Relaxed structures: R-3m RbHoSe2(0001) on P63/mmc WSe2(0001)

4 cells of RbHoSe2(0001) on 7 of WSe2(0001), with [11-20] along [5-4-10]; the film is strained by +4.5% and +4.5% in the plane and −3.9% along its normal. The learned potential PET-MAD placed the film on the substrate, for up to three pairs of terminations. DFT then relaxed up to 6 Å on each side of the interface, with the rest of the substrate held and the rest of the film rigid, and the same atoms of each slab alone.

The strained slab of R-3m RbHoSe2(0001) alone (12 Ho, 12 Rb and 24 Se atoms), relaxed in r2SCAN+rVV10:
48
Lattice="-1.6497 8.5719 0 -6.5986 -5.7146 0 0 0 35.84" pbc="T T F"
Rb -5.4 -4.448 6.821
Rb -6.225 -0.16 6.821
Se -4.554 -2.06 8.812
Se -1.254 0.799 8.839
Se -5.379 2.226 8.813
Se -2.079 5.086 8.839
Ho -7.058 -2.542 10.321
Ho -3.694 0.327 10.279
Ho -7.883 1.743 10.32
Ho -4.52 4.614 10.279
Se -5.362 -4.438 11.771
Se -2.095 -1.588 11.776
Se -6.187 -0.152 11.771
Se -2.92 2.698 11.776
Rb -4.551 -2.059 14.132
Rb -1.251 0.799 14.132
Rb -5.376 2.227 14.132
Rb -2.076 5.085 14.132
Se -7.026 -2.536 16.454
Se -3.726 0.321 16.454
Se -7.851 1.75 16.454
Se -4.551 4.607 16.454
Ho -5.374 -4.439 17.929
Ho -2.075 -1.582 17.929
Ho -6.199 -0.153 17.929
Ho -2.9 2.704 17.929
Se -4.55 -2.061 19.404
Se -1.25 0.797 19.404
Se -5.374 2.225 19.404
Se -2.075 5.083 19.404
Rb -7.025 -2.535 21.726
Rb -3.726 0.322 21.726
Rb -7.85 1.751 21.726
Rb -4.551 4.608 21.726
Se -5.376 -4.441 24.049
Se -2.077 -1.583 24.049
Se -6.201 -0.155 24.049
Se -2.902 2.703 24.049
Ho -4.522 -2.056 25.535
Ho -5.346 2.23 25.535
Ho -1.281 0.789 25.573
Ho -2.106 5.075 25.573
Se -3.723 0.319 27.034
Se -4.548 4.605 27.034
Se -7.021 -2.537 27.05
Se -7.845 1.749 27.05
Rb -5.357 -4.441 29.099
Rb -6.182 -0.155 29.099
